Relaxed structures from a DFT study of SiI2 adsorbed on Co/Si-terminated CoSi(100) precovered with 7.7 O per nm²

They can include metastable forms and reference structures, such as a clean host or a free molecule. Learned potentials proposed many of the starting structures, and made any amorphous part.

A slab (Co48I2O9Si49), relaxed in rev-vdW-DF2 with the first 48 atoms held:
108
Lattice="12.4992 0 0 -3.1248 9.3744 0 0 0 22.5" pbc="T T F"
Co 0 2.219 6
Co 6.25 2.219 6
Co 3.125 5.344 6
Co 9.374 5.344 6
Co 0 8.469 6
Co 6.25 8.469 6
Si 0.983 0 6.055
Si 7.232 0 6.055
Si 4.107 3.125 6.055
Si 10.357 3.125 6.055
Si 0.983 6.25 6.055
Si 7.232 6.25 6.055
Si 4.687 0.58 6.874
Si 10.937 0.58 6.874
Co 2.468 1.562 6.929
Co 8.718 1.562 6.929
Si 1.562 3.704 6.874
Si 7.812 3.704 6.874
Co -0.657 4.687 6.929
Co 5.593 4.687 6.929
Si -1.562 6.829 6.874
Si 4.687 6.829 6.874
Co 2.468 7.812 6.929
Co 8.718 7.812 6.929
Co 4.687 2.468 8.21
Co 10.937 2.468 8.21
Co 1.562 5.593 8.21
Co 7.812 5.593 8.21
Co -1.562 8.718 8.21
Co 4.687 8.718 8.21
Si 0.58 1.562 8.264
Si 6.829 1.562 8.264
Si 3.704 4.687 8.264
Si 9.954 4.687 8.264
Si 0.58 7.812 8.264
Si 6.829 7.812 8.264
Co 5.344 0 9.139
Co 11.594 0 9.139
Si 3.125 0.983 9.084
Si 9.374 0.983 9.084
Co 2.219 3.125 9.139
Co 8.469 3.125 9.139
Si 0 4.107 9.084
Si 6.25 4.107 9.084
Co -0.906 6.25 9.139
Co 5.344 6.25 9.139
Si 3.125 7.232 9.084
Si 9.374 7.232 9.084
Co -0.001 2.219 10.419
Co 6.236 2.234 10.365
Co 3.167 5.344 10.407
Co 9.38 5.368 10.442
Co -0.009 8.473 10.406
Co 6.262 8.496 10.402
Si 7.24 0.059 10.467
Si 4.112 3.12 10.499
Si 10.334 3.103 10.484
Si 1.014 6.244 10.468
Si 7.223 6.263 10.517
Si -2.17 9.359 10.529
Si 4.72 6.843 11.243
Si 4.721 0.559 11.289
Si 7.736 3.625 11.345
Si 1.6 3.712 11.275
Co -0.621 4.683 11.296
Si -1.527 6.805 11.281
Co 2.494 7.815 11.277
Si 10.874 0.535 11.422
Co 2.474 1.55 11.353
Co 8.657 1.568 11.362
Co 5.562 4.63 11.446
Co 8.651 7.816 11.467
Co 4.658 8.741 12.546
Co 4.58 2.325 12.607
Co 10.938 2.479 12.579
Co 7.839 5.535 12.591
Co 1.74 5.604 12.642
Si 0.59 7.831 12.639
Si 0.62 1.625 12.666
Co -1.602 8.574 12.659
Si 10.086 4.679 12.791
Si 3.74 4.539 12.975
Co 5.235 6.421 13.341
Si 7.05 7.739 13.25
Si 0.055 3.956 13.377
Si 3.166 7.245 13.417
Si 7.024 1.352 13.496
Co 2.134 3.077 13.475
Co 8.585 3.298 13.476
Co -0.565 6.133 13.488
Co 2.124 9.235 13.451
Si 3.098 0.933 13.649
Si 9.443 7.134 13.584
Co 11.882 0.219 13.668
Si 6.178 4.239 13.708
O 6.095 9.024 13.833
O 5.954 2.599 13.996
Si 9.753 1.268 14.155
O 10.19 5.766 14.255
O 7.6 4.64 14.432
O 4.782 4.863 14.437
O -1.122 9.366 14.436
O 8.22 7.732 14.575
O 8.217 1.747 14.712
Si 1.134 5.88 14.855
O 11.01 1.074 15.139
I 2.145 8.434 15.906
I 1.979 3.626 16.045

A slab (Co48I2O9Si49), relaxed in rev-vdW-DF2 with the first 48 atoms held:
108
Lattice="12.4992 0 0 -3.1248 9.3744 0 0 0 22.5" pbc="T T F"
Co 0 2.219 6
Co 6.25 2.219 6
Co 3.125 5.344 6
Co 9.374 5.344 6
Co 0 8.469 6
Co 6.25 8.469 6
Si 0.983 0 6.055
Si 7.232 0 6.055
Si 4.107 3.125 6.055
Si 10.357 3.125 6.055
Si 0.983 6.25 6.055
Si 7.232 6.25 6.055
Si 4.687 0.58 6.874
Si 10.937 0.58 6.874
Co 2.468 1.562 6.929
Co 8.718 1.562 6.929
Si 1.562 3.704 6.874
Si 7.812 3.704 6.874
Co -0.657 4.687 6.929
Co 5.593 4.687 6.929
Si -1.562 6.829 6.874
Si 4.687 6.829 6.874
Co 2.468 7.812 6.929
Co 8.718 7.812 6.929
Co 4.687 2.468 8.21
Co 10.937 2.468 8.21
Co 1.562 5.593 8.21
Co 7.812 5.593 8.21
Co -1.562 8.718 8.21
Co 4.687 8.718 8.21
Si 0.58 1.562 8.264
Si 6.829 1.562 8.264
Si 3.704 4.687 8.264
Si 9.954 4.687 8.264
Si 0.58 7.812 8.264
Si 6.829 7.812 8.264
Co 5.344 0 9.139
Co 11.594 0 9.139
Si 3.125 0.983 9.084
Si 9.374 0.983 9.084
Co 2.219 3.125 9.139
Co 8.469 3.125 9.139
Si 0 4.107 9.084
Si 6.25 4.107 9.084
Co -0.906 6.25 9.139
Co 5.344 6.25 9.139
Si 3.125 7.232 9.084
Si 9.374 7.232 9.084
Co 0.001 2.223 10.431
Co 6.236 2.246 10.369
Co 3.151 5.333 10.384
Co 9.376 5.373 10.442
Co -0.012 8.48 10.406
Co 6.261 8.494 10.399
Si 7.238 0.062 10.469
Si 4.113 3.129 10.516
Si 10.337 3.091 10.482
Si 1.006 6.233 10.465
Si 7.22 6.281 10.538
Si -2.177 9.37 10.533
Si 4.701 6.808 11.223
Si 4.73 0.562 11.29
Si 7.746 3.642 11.335
Si 1.617 3.699 11.275
Co -0.623 4.684 11.297
Si -1.527 6.827 11.278
Co 2.466 7.803 11.256
Co 2.482 1.545 11.367
Co 8.663 1.571 11.373
Si 10.794 0.516 11.505
Co 5.559 4.649 11.485
Co 8.676 7.832 11.484
Co 4.643 8.661 12.502
Co 4.617 2.33 12.612
Co 10.991 2.512 12.605
Co 1.729 5.581 12.638
Co 7.854 5.566 12.612
Si 0.597 7.844 12.643
Si 0.625 1.568 12.707
Si 10.089 4.701 12.748
Co -1.58 8.612 12.681
Si 3.787 4.581 13.068
Si 7.235 7.704 13.325
Si 7.22 1.311 13.414
Si 0.102 3.956 13.36
Co 5.211 6.455 13.361
Si 3.12 7.204 13.378
Co 2.16 9.227 13.439
Co 2.166 3.07 13.462
Co 8.607 3.335 13.464
Co -0.554 6.138 13.485
Si 9.58 7.131 13.632
Co 11.726 0.204 13.729
Si 3.148 0.948 13.665
Si 6.206 4.21 13.727
O 6.086 2.532 13.931
O 5.835 8.235 14.01
O 10.225 5.701 14.268
Si 9.995 1.688 14.369
O 7.621 4.659 14.441
O 2.058 0.025 14.468
O 4.851 4.822 14.522
O 8.352 1.627 14.698
O 8.402 7.762 14.656
Si 1.13 5.899 14.863
O 11.004 0.952 15.355
I 2.229 8.409 15.889
I 1.956 3.62 16.033

A slab (Co48O9Si48), relaxed in rev-vdW-DF2 with the first 48 atoms held:
105
Lattice="12.4992 0 0 -3.1248 9.3744 0 0 0 22.5" pbc="T T F"
Co 0 2.219 6
Co 6.25 2.219 6
Co 3.125 5.344 6
Co 9.374 5.344 6
Co 0 8.469 6
Co 6.25 8.469 6
Si 0.983 0 6.055
Si 7.232 0 6.055
Si 4.107 3.125 6.055
Si 10.357 3.125 6.055
Si 0.983 6.25 6.055
Si 7.232 6.25 6.055
Si 4.687 0.58 6.874
Si 10.937 0.58 6.874
Co 2.468 1.562 6.929
Co 8.718 1.562 6.929
Si 1.562 3.704 6.874
Si 7.812 3.704 6.874
Co -0.657 4.687 6.929
Co 5.593 4.687 6.929
Si -1.562 6.829 6.874
Si 4.687 6.829 6.874
Co 2.468 7.812 6.929
Co 8.718 7.812 6.929
Co 4.687 2.468 8.21
Co 10.937 2.468 8.21
Co 1.562 5.593 8.21
Co 7.812 5.593 8.21
Co -1.562 8.718 8.21
Co 4.687 8.718 8.21
Si 0.58 1.562 8.264
Si 6.829 1.562 8.264
Si 3.704 4.687 8.264
Si 9.954 4.687 8.264
Si 0.58 7.812 8.264
Si 6.829 7.812 8.264
Co 5.344 0 9.139
Co 11.594 0 9.139
Si 3.125 0.983 9.084
Si 9.374 0.983 9.084
Co 2.219 3.125 9.139
Co 8.469 3.125 9.139
Si 0 4.107 9.084
Si 6.25 4.107 9.084
Co -0.906 6.25 9.139
Co 5.344 6.25 9.139
Si 3.125 7.232 9.084
Si 9.374 7.232 9.084
Co -0.011 2.209 10.405
Co 6.237 2.243 10.376
Co 3.182 5.348 10.4
Co 9.394 5.38 10.448
Co -0.002 8.46 10.408
Co 6.257 8.503 10.41
Si 7.238 0.051 10.478
Si 4.111 3.143 10.502
Si 10.334 3.112 10.495
Si 1.016 6.243 10.468
Si 7.225 6.274 10.524
Si -2.171 9.35 10.527
Si 1.591 3.713 11.246
Co 2.505 7.81 11.25
Si 4.699 0.573 11.256
Co 2.479 1.523 11.312
Si 7.745 3.649 11.344
Co -0.601 4.657 11.277
Si -1.507 6.798 11.306
Si 4.709 6.854 11.27
Si 10.877 0.546 11.427
Co 8.639 1.578 11.386
Co 5.563 4.667 11.467
Co 8.65 7.824 11.474
Si 0.615 1.681 12.647
Co 4.578 2.364 12.592
Co 10.959 2.5 12.584
Co 7.876 5.549 12.6
Co 1.708 5.603 12.577
Co -1.593 8.599 12.647
Co 4.628 8.747 12.587
Si 0.646 7.811 12.698
Si 10.148 4.695 12.829
Si 3.727 4.622 13.033
Co 2.184 3.084 13.326
Si 7.072 7.735 13.268
Co 2.13 9.336 13.34
Si 7.106 1.43 13.398
Co -0.624 6.185 13.399
Co 5.186 6.467 13.399
Co 8.615 3.34 13.486
Si 0.173 4.061 13.463
Si 3.065 7.281 13.461
Si 3.114 0.905 13.592
Si 9.475 7.132 13.596
Co 11.916 0.236 13.656
Si 6.165 4.259 13.71
O 6.104 9.014 13.843
O 5.979 2.603 13.965
Si 9.774 1.263 14.143
O 10.218 5.779 14.316
O 1.972 0.056 14.42
O 7.597 4.664 14.415
O 4.796 4.881 14.485
O 8.252 7.756 14.576
O 8.252 1.774 14.685
O 11.041 1.099 15.119
